Relaxed crystal structures

ThNI (Pmmn), relaxed in r2SCAN+rVV10:
{"group": "Pmmn", "origin": 2, "cell": {"a": 4.142, "b": 4.297, "c": 10.138}, "sites": [["Th", "2a", 0.25, 0.25, 0.1073], ["N", "2b", 0.25, 0.75, 0.0131], ["I", "2b", 0.25, 0.75, 0.6489]]}

TaNTe (Pmmn), relaxed in r2SCAN+rVV10:
{"group": "Pmmn", "origin": 2, "cell": {"a": 3.451, "b": 4.035, "c": 9.111}, "sites": [["Ta", "2a", 0.25, 0.25, 0.0946], ["N", "2b", 0.25, 0.75, 0.0415], ["Te", "2b", 0.25, 0.75, 0.6697]]}

PaNTe (Pmmn), relaxed in r2SCAN+rVV10:
{"group": "Pmmn", "origin": 2, "cell": {"a": 3.959, "b": 4.161, "c": 9.525}, "sites": [["Pa", "2a", 0.25, 0.25, 0.1164], ["N", "2b", 0.25, 0.75, 0.014], ["Te", "2b", 0.25, 0.75, 0.6503]]}

WN2 (Pmmn), relaxed in r2SCAN+rVV10:
{"group": "Pmmn", "origin": 2, "cell": {"a": 3.064, "b": 3.724, "c": 6.493}, "sites": [["W", "2a", 0.25, 0.25, 0.1823], ["N", "2b", 0.25, 0.75, 0.0788], ["N", "2b", 0.25, 0.75, 0.6553]]}
